Relaxed surfaces of Ag2GeSeS2 (Cmc21)

Miller indices refer to the conventional cell with roughly a = 12.0 Å, b = 7.2 Å, c = 6.7 Å. A slab's termination, or an adsorbate's site, needn't be the most stable one. Unless it was free, the lattice is the bulk crystal's, which may come from another functional.

A (100) slab (8 Ag, 4 Ge, 8 S and 4 Se atoms), relaxed in r2SCAN+rVV10:
24
Lattice="6.6252 0 0 0 7.0843 0 0 0 24.2687" pbc="T T F"
S 5.728 1.546 7.309
S 2.415 5.538 7.309
Ag 3.628 0.484 7.855
Ag 0.315 6.601 7.855
Se 2.103 2.403 9.145
Se 5.416 4.681 9.145
Ge 6.273 2.442 9.225
Ge 2.961 4.643 9.225
Ag 3.235 0.942 11.083
S 5.705 1.416 11.074
S 2.393 5.669 11.074
Ag 6.548 6.142 11.083
S 2.393 2.127 13.195
Ag 6.548 2.6 13.185
Ag 3.235 4.484 13.185
S 5.705 4.958 13.195
Ge 2.961 1.101 15.044
Ge 6.273 5.984 15.044
Se 5.416 1.139 15.123
Se 2.103 5.945 15.123
Ag 0.315 3.058 16.414
Ag 3.628 4.026 16.414
S 2.415 1.996 16.96
S 5.728 5.088 16.96

A (010) slab (12 Ag, 6 Ge, 12 S and 6 Se atoms), relaxed in r2SCAN+rVV10:
36
Lattice="6.6252 0 0 0 11.8324 0 0 0 23.0538" pbc="T T F"
Se 2.017 5.916 7.111
S 2.662 1.807 7.377
S 2.662 10.026 7.377
Ag 0.388 2.258 8.099
Ge 6.605 5.916 8.068
Ag 0.388 9.575 8.099
S 5.455 4.12 8.408
S 5.455 7.712 8.408
Ge 3.078 0 8.51
Se 5.595 0 8.622
Ag 2.831 3.948 8.717
Ag 2.831 7.884 8.717
Ag 0.017 3.959 10.65
Ag 0.017 7.873 10.65
Se 2.218 0 10.805
Ge 6.378 0 10.887
S 2.479 4.049 11.185
S 2.479 7.783 11.185
S 5.792 1.867 11.868
S 5.792 9.965 11.868
Ge 3.065 5.916 12.167
Se 5.53 5.916 12.249
Ag 3.329 1.957 12.404
Ag 3.329 9.875 12.404
Ag 6.144 1.968 14.337
Ag 6.144 9.864 14.337
Se 2.283 5.916 14.432
Ge 6.39 5.916 14.544
S 2.143 1.796 14.646
S 2.143 10.036 14.646
Ge 3.292 0 14.986
Ag 3.701 3.658 14.954
Ag 3.701 8.174 14.954
S 5.975 4.11 15.677
S 5.975 7.723 15.677
Se 5.329 0 15.943

A (100) slab (12 Ag, 6 Ge, 12 S and 6 Se atoms), relaxed in r2SCAN+rVV10 with the first 16 atoms held:
36
Lattice="6.6252 0 0 0 7.0843 0 0 0 30.1849" pbc="T T F"
Ag 3.305 0.986 11.153
Ag 6.618 6.098 11.153
Ag 6.618 2.556 13.116
Ag 3.305 4.529 13.116
S 2.468 2.177 13.238
S 5.781 4.907 13.238
Se 5.485 1.098 15.092
Ge 3.024 1.163 15.092
Ge 6.337 5.922 15.092
Se 2.173 5.987 15.092
S 2.468 2.177 16.947
S 5.781 4.907 16.947
Ag 6.618 2.556 17.069
Ag 3.305 4.529 17.069
Ag 3.305 0.986 19.032
Ag 6.618 6.098 19.032
S 5.794 1.505 7.286
S 2.482 5.58 7.286
Ag 3.624 0.572 7.88
Ag 0.312 6.512 7.88
Se 2.155 2.432 9.2
Ge 6.322 2.409 9.194
Ge 3.009 4.675 9.194
Se 5.468 4.652 9.2
S 5.775 1.367 11.044
S 2.462 5.718 11.044
S 5.775 1.367 19.141
S 2.462 5.718 19.141
Se 2.155 2.432 20.985
Ge 6.322 2.409 20.991
Ge 3.009 4.675 20.991
Se 5.468 4.652 20.985
Ag 3.624 0.572 22.305
Ag 0.312 6.512 22.305
S 5.794 1.505 22.899
S 2.482 5.58 22.899
